Relaxed surfaces of Lu2O3 (Ia-3)

Miller indices refer to the conventional cell with roughly a = 10.3 Å. A slab's termination, or an adsorbate's site, needn't be the most stable one. Unless it was free, the lattice is the bulk crystal's, which may come from another functional.

A (111) slab (64 Lu and 96 O atoms), relaxed in r2SCAN+rVV10:
160
Lattice="14.6056 0 0 7.3028 12.6488 0 0 0 26.2625" pbc="T T F"
O 5.543 3.174 7.667
O 9.086 3.213 7.667
O 7.28 6.262 7.667
O 7.533 0.043 7.995
O 3.573 6.104 7.995
O 10.802 6.502 7.995
O 14.791 6.387 8.126
O 12.742 9.295 8.126
O 16.284 9.615 8.126
O 16.537 3.394 8.159
O 9.276 9.279 8.159
O 18.003 12.625 8.159
Lu 7.303 4.216 8.399
Lu 12.77 7.145 8.491
Lu 16.639 7.486 8.491
Lu 14.409 10.666 8.491
Lu 5.818 1.262 8.584
Lu 10.604 4.407 8.584
Lu 5.487 6.98 8.584
Lu 9.131 1.333 8.72
Lu 3.892 4.074 8.72
Lu 14.708 4.297 8.745
Lu 8.885 7.241 8.72
Lu 10.973 10.411 8.745
Lu 18.136 10.589 8.745
Lu 12.465 0.874 8.997
Lu 1.827 1.417 8.997
Lu 7.616 10.358 8.997
O 14.286 2.05 9.083
O 20.293 11.347 9.083
O 9.238 11.9 9.083
O 12.662 4.942 9.323
O 18.6 8.495 9.323
O 12.555 11.861 9.323
O 3.892 1.829 9.509
O 11.075 2.456 9.509
O 6.941 8.363 9.509
O 7.254 2.293 9.713
O 8.993 5.135 9.713
O 5.662 5.22 9.713
O 16.27 7.375 10.596
O 12.857 7.521 10.596
O 14.69 10.402 10.596
O 14.944 4.289 10.861
O 10.848 10.211 10.861
O 18.025 10.798 10.861
O 9.299 0.78 10.987
O 3.329 4.206 10.987
O 9.281 7.663 10.987
O 12.684 0.78 11.13
O 1.636 1.274 11.13
O 7.588 10.595 11.13
Lu 13.008 5.402 11.431
Lu 18.029 8.564 11.431
Lu 12.78 11.332 11.431
Lu 14.312 2.257 11.462
Lu 20.1 11.266 11.462
Lu 9.404 11.774 11.462
Lu 14.606 8.433 11.642
Lu 10.898 2.115 11.651
Lu 3.686 2.153 11.651
Lu 7.325 8.38 11.651
Lu 7.568 1.992 11.811
Lu 5.244 5.099 11.811
Lu 16.473 5.545 11.829
Lu 9.096 5.558 11.811
Lu 11.171 8.259 11.829
Lu 16.173 11.493 11.829
O 5.643 2.966 12.162
O 9.215 3.404 12.162
O 7.05 6.279 12.162
O 3.968 0.01 12.303
O 12.613 3.432 12.303
O 5.327 9.207 12.303
O 11.186 6.077 12.397
O 18.356 6.649 12.397
O 14.275 12.572 12.397
O 14.527 6.465 12.682
O 16.349 9.348 12.682
O 12.941 9.485 12.682
O 14.685 1.967 13.58
O 8.967 11.597 13.58
O 20.165 11.734 13.58
O 10.856 1.784 13.865
O 3.42 2.356 13.865
O 7.633 8.509 13.865
O 16.598 5.001 13.96
O 10.637 8.423 13.96
O 16.581 11.874 13.96
O 7.555 2.154 14.101
O 5.39 5.029 14.101
O 8.963 5.466 14.101
Lu 3.434 0.173 14.433
Lu 12.738 2.888 14.433
Lu 5.736 9.588 14.433
Lu 5.509 2.875 14.452
Lu 9.361 3.334 14.452
Lu 7.038 6.44 14.452
Lu 0 0 14.621
Lu 7.281 0.052 14.611
Lu 3.708 6.317 14.611
Lu 10.92 6.279 14.611
Lu 16.204 3.031 14.832
Lu 14.899 6.175 14.8
Lu 12.504 9.307 14.8
Lu 9.128 9.75 14.832
Lu 16.414 9.815 14.8
Lu 18.485 12.517 14.832
O 12.97 7.158 15.132
O 16.527 7.653 15.132
O 14.32 10.486 15.132
O 5.325 0.769 15.276
O 11.277 4.227 15.276
O 5.307 7.653 15.276
O 14.267 4.144 15.401
O 18.489 10.284 15.401
O 11.061 10.87 15.401
O 1.748 0.912 15.666
O 12.942 1.058 15.666
O 7.219 10.679 15.666
O 8.944 3.212 16.549
O 5.613 3.297 16.549
O 7.352 6.139 16.549
O 7.665 0.069 16.754
O 3.53 5.976 16.754
O 10.713 6.603 16.754
O 16.549 3.49 16.939
O 9.354 9.221 16.939
O 17.914 12.587 16.939
O 14.925 6.383 17.18
O 12.671 9.181 17.18
O 16.221 9.734 17.18
Lu 12.778 7.016 17.265
Lu 16.746 7.558 17.265
Lu 14.292 10.723 17.265
Lu 5.72 1.191 17.542
Lu 14.503 4.135 17.518
Lu 10.714 4.358 17.542
Lu 5.474 7.099 17.542
Lu 18.378 10.492 17.518
Lu 10.936 10.67 17.518
Lu 9.119 1.453 17.679
Lu 4.002 4.025 17.679
Lu 8.788 7.171 17.679
Lu 12.573 0.946 17.772
Lu 1.836 1.287 17.772
Lu 7.5 10.415 17.772
Lu 7.303 4.216 17.863
O 14.421 2.045 18.137
O 12.674 5.039 18.103
O 18.511 8.457 18.103
O 20.23 11.466 18.137
O 9.167 11.787 18.137
O 12.632 11.802 18.103
O 3.804 1.93 18.268
O 11.032 2.329 18.268
O 7.073 8.39 18.268
O 7.326 2.171 18.596
O 5.52 5.219 18.596
O 9.063 5.259 18.596

A (110) slab (32 Lu and 48 O atoms), relaxed in r2SCAN+rVV10 with the first 33 atoms held:
80
Lattice="8.9441 0 0 -2.9814 8.4326 0 0 0 28.5864" pbc="T T F"
Lu -0.197 2.883 11.513
Lu 2.784 7.1 11.513
O 5.454 0.826 11.591
O 6.616 3.441 11.68
O 3.634 4.986 11.671
Lu 3.178 0.915 11.754
O 0.653 4.221 13.013
O 6.744 6.086 13.102
Lu -2.784 8.293 13.097
O 3.762 2.432 13.25
Lu 5.963 2.108 13.338
Lu 0 6.324 13.338
O 8.163 1.784 13.427
Lu 2.784 4.356 13.58
O 2.201 6.563 13.575
O -0.653 8.428 13.664
Lu -0.197 3.302 14.923
O 5.31 0.775 14.997
O 5.31 7.662 15.006
O 6.471 3.39 15.086
Lu 3.178 1.333 15.164
O 4.021 5.123 15.242
Lu 6.16 5.549 15.164
O 1.942 3.156 15.331
O -0.508 5.452 15.322
Lu 3.178 7.239 15.406
O 2.201 0.085 16.665
Lu 6.16 1.969 16.749
O -0.508 2.154 16.753
O 1.942 6.183 16.901
Lu 0 0 16.99
Lu 2.981 4.216 16.99
O 4.021 2.25 17.078
O 2.431 3.427 7.727
O -0.813 4.829 7.753
O 0.622 7.637 7.82
Lu 2.772 7.653 7.799
O 4.89 7.271 7.948
Lu 3.177 1.369 8.003
Lu 6.192 5.58 8.029
O 1.12 1.019 8.132
O 5.458 1.222 8.076
Lu 0.327 3.066 8.184
O 5.206 4.311 9.326
Lu 0.186 6.204 9.334
O 2.486 6.403 9.458
Lu 8.905 0.047 9.584
O 7.914 2 9.609
Lu 3.006 4.237 9.643
O -1.966 6.475 9.751
Lu 5.798 2.254 9.931
O 3.516 2.101 9.977
O 0.826 4.126 9.988
O 1.028 1.054 11.344
Lu 5.752 5.427 11.31
O 0.49 7.176 11.321
O 4.921 7.517 11.436
Lu -0.21 6.478 17.193
O 6.469 6.279 17.252
O 3.75 8.334 17.332
Lu 2.808 1.233 18.595
O 6.494 3.028 18.643
O 1.949 3.302 18.698
O 4.028 5.266 18.688
Lu -0.182 2.91 18.836
O 0.639 0.787 18.94
O -0.524 5.086 18.93
Lu 2.792 7.08 18.905
O 0.653 7.652 18.986
Lu 6.16 5.212 19.227
O 6.678 0.009 20.281
O 3.823 1.906 20.331
Lu 3.272 4.071 20.337
Lu 5.972 2.173 20.513
Lu 0.024 6.361 20.473
O -2.088 6.813 20.634
Lu 8.671 0.209 20.706
O 2.013 5.755 20.686
O -0.746 2.288 20.844
O 5.32 4.16 20.919

A (111) slab (96 Lu and 144 O atoms), relaxed in r2SCAN+rVV10 with the first 80 atoms held:
240
Lattice="14.6056 0 0 7.3028 12.6488 0 0 0 32.2252" pbc="T T F"
O 14.694 1.967 13.583
O 8.962 11.589 13.583
O 20.161 11.742 13.583
O 10.866 1.784 13.841
O 3.415 2.347 13.841
O 7.628 8.518 13.841
O 16.598 4.991 13.969
O 10.629 8.428 13.969
O 16.59 11.879 13.969
O 7.539 2.154 14.114
O 5.399 5.042 14.114
O 8.97 5.452 14.114
Lu 3.41 0.139 14.425
Lu 5.477 2.883 14.425
Lu 12.78 2.883 14.425
Lu 9.37 3.302 14.425
Lu 7.061 6.464 14.425
Lu 5.718 9.626 14.425
Lu 0 0 14.622
Lu 7.303 0 14.622
Lu 3.651 6.324 14.622
Lu 10.954 6.324 14.622
Lu 16.19 3.023 14.819
Lu 14.847 6.185 14.819
Lu 12.539 9.347 14.819
Lu 9.129 9.765 14.819
Lu 16.431 9.765 14.819
Lu 18.498 12.509 14.819
O 12.938 7.197 15.13
O 16.51 7.606 15.13
O 14.369 10.495 15.13
O 5.319 0.77 15.275
O 11.279 4.221 15.275
O 5.31 7.658 15.275
O 14.281 4.131 15.403
O 18.494 10.302 15.403
O 11.043 10.865 15.403
O 1.747 0.907 15.661
O 12.947 1.06 15.661
O 7.214 10.682 15.661
O 8.962 3.156 16.564
O 5.555 3.31 16.564
O 7.391 6.183 16.564
O 7.628 0.085 16.822
O 3.563 6 16.822
O 10.718 6.563 16.822
O 16.59 3.446 16.95
O 9.295 9.208 16.95
O 17.932 12.644 16.95
O 14.842 6.371 17.095
O 12.702 9.259 17.095
O 16.273 9.668 17.095
Lu 5.718 1.193 17.406
Lu 10.713 4.356 17.406
Lu 5.477 7.1 17.406
Lu 12.78 7.1 17.406
Lu 16.673 7.518 17.406
Lu 14.364 10.68 17.406
Lu 7.303 4.216 17.603
Lu 14.606 4.216 17.603
Lu 10.954 10.541 17.603
Lu 18.257 10.541 17.603
Lu 12.539 0.915 17.8
Lu 1.826 1.333 17.8
Lu 9.129 1.333 17.8
Lu 3.893 4.077 17.8
Lu 8.887 7.239 17.8
Lu 7.544 10.401 17.8
O 14.369 2.062 18.112
O 20.241 11.413 18.112
O 9.207 11.823 18.112
O 12.622 4.986 18.256
O 18.582 8.438 18.256
O 12.613 11.874 18.256
O 3.888 1.869 18.384
O 11.043 2.432 18.384
O 6.978 8.347 18.384
O 7.214 2.25 18.642
O 9.05 5.123 18.642
O 5.644 5.276 18.642
O 5.544 3.18 7.674
O 9.08 3.211 7.674
O 7.285 6.258 7.674
O 7.532 0.044 7.992
O 3.575 6.104 7.992
O 10.802 6.501 7.992
O 14.79 6.389 8.125
O 12.743 9.294 8.125
O 16.283 9.615 8.125
O 16.538 3.396 8.157
O 9.278 9.278 8.157
O 18.001 12.624 8.157
Lu 7.303 4.216 8.413
Lu 12.769 7.145 8.491
Lu 16.639 7.485 8.491
Lu 14.409 10.667 8.491
Lu 5.817 1.262 8.581
Lu 10.604 4.406 8.581
Lu 5.487 6.98 8.581
Lu 9.129 1.33 8.724
Lu 3.89 4.078 8.724
Lu 14.709 4.3 8.743
Lu 8.89 7.241 8.724
Lu 10.975 10.409 8.743
Lu 18.133 10.588 8.743
Lu 12.465 0.874 8.988
Lu 1.827 1.417 8.988
Lu 7.616 10.358 8.988
O 14.287 2.05 9.078
O 20.292 11.348 9.078
O 9.238 11.9 9.078
O 12.663 4.941 9.32
O 18.601 8.496 9.32
O 12.553 11.861 9.32
O 3.889 1.83 9.501
O 11.076 2.454 9.501
O 6.942 8.366 9.501
O 7.248 2.287 9.723
O 9.001 5.133 9.723
O 5.66 5.228 9.723
O 16.273 7.369 10.595
O 12.851 7.52 10.595
O 14.693 10.409 10.595
O 14.946 4.287 10.858
O 10.845 10.21 10.858
O 18.026 10.801 10.858
O 9.296 0.777 10.991
O 3.328 4.21 10.991
O 9.285 7.662 10.991
O 12.687 0.78 11.123
O 1.635 1.272 11.123
O 7.587 10.597 11.123
Lu 13.008 5.404 11.43
Lu 18.027 8.563 11.43
Lu 12.782 11.33 11.43
Lu 14.315 2.258 11.453
Lu 20.099 11.269 11.453
Lu 9.403 11.772 11.453
Lu 10.903 2.112 11.642
Lu 3.68 2.15 11.642
Lu 7.325 8.386 11.642
Lu 14.606 8.433 11.646
Lu 7.564 1.982 11.819
Lu 5.238 5.107 11.819
Lu 16.463 5.546 11.84
Lu 9.107 5.56 11.819
Lu 11.177 8.267 11.84
Lu 16.177 11.485 11.84
O 5.639 2.97 12.165
O 9.214 3.398 12.165
O 7.056 6.281 12.165
O 3.962 0.005 12.296
O 12.62 3.429 12.296
O 5.326 9.215 12.296
O 11.192 6.079 12.419
O 18.35 6.653 12.419
O 14.274 12.565 12.419
O 14.52 6.461 12.669
O 16.356 9.344 12.669
O 12.941 9.492 12.669
O 16.27 7.373 19.557
O 12.856 7.521 19.557
O 14.691 10.404 19.557
O 14.937 4.3 19.806
O 10.861 10.212 19.806
O 18.019 10.786 19.806
O 9.288 0.787 19.93
O 3.341 4.211 19.93
O 9.28 7.65 19.93
O 12.694 0.818 20.06
O 1.664 1.246 20.06
O 7.55 10.584 20.06
Lu 14.344 2.234 20.406
Lu 13.034 5.38 20.385
Lu 18.034 8.598 20.385
Lu 12.748 11.319 20.385
Lu 20.105 11.306 20.406
Lu 9.368 11.758 20.406
Lu 3.622 2.066 20.584
Lu 11.005 2.104 20.584
Lu 14.606 8.433 20.58
Lu 7.281 8.479 20.584
Lu 7.593 1.959 20.772
Lu 5.203 5.094 20.772
Lu 16.43 5.535 20.795
Lu 9.113 5.597 20.772
Lu 11.184 8.302 20.795
Lu 16.203 11.461 20.795
O 5.668 2.945 21.103
O 9.222 3.436 21.103
O 7.019 6.268 21.103
O 3.975 0.006 21.234
O 12.613 3.439 21.234
O 5.321 9.203 21.234
O 11.186 6.065 21.367
O 18.366 6.655 21.367
O 14.265 12.578 21.367
O 14.518 6.457 21.63
O 16.361 9.345 21.63
O 12.938 9.496 21.63
O 14.66 1.929 22.502
O 8.946 11.637 22.502
O 20.211 11.732 22.502
O 10.832 1.763 22.725
O 3.413 2.387 22.725
O 7.663 8.499 22.725
O 16.658 5.004 22.905
O 10.61 8.369 22.905
O 16.549 11.924 22.905
O 7.621 2.166 23.147
O 5.368 4.966 23.147
O 8.919 5.517 23.147
Lu 5.476 2.8 23.237
Lu 9.443 3.343 23.237
Lu 6.989 6.507 23.237
Lu 3.413 0.138 23.502
Lu 12.78 2.886 23.502
Lu 11.079 6.277 23.483
Lu 18.236 6.456 23.483
Lu 5.716 9.625 23.502
Lu 14.502 12.565 23.483
Lu 16.092 2.954 23.644
Lu 9.118 9.885 23.644
Lu 18.607 12.459 23.644
Lu 14.802 6.198 23.734
Lu 12.572 9.38 23.734
Lu 16.443 9.72 23.734
Lu 0 0 23.813
O 5.371 0.82 24.069
O 11.21 4.241 24.069
O 12.928 7.251 24.1
O 5.328 7.588 24.069
O 16.468 7.571 24.1
O 14.421 10.476 24.1
O 14.377 4.172 24.233
O 18.41 10.365 24.233
O 11.03 10.761 24.233
O 1.759 1.036 24.552
O 12.829 1.005 24.552
O 7.321 10.608 24.552
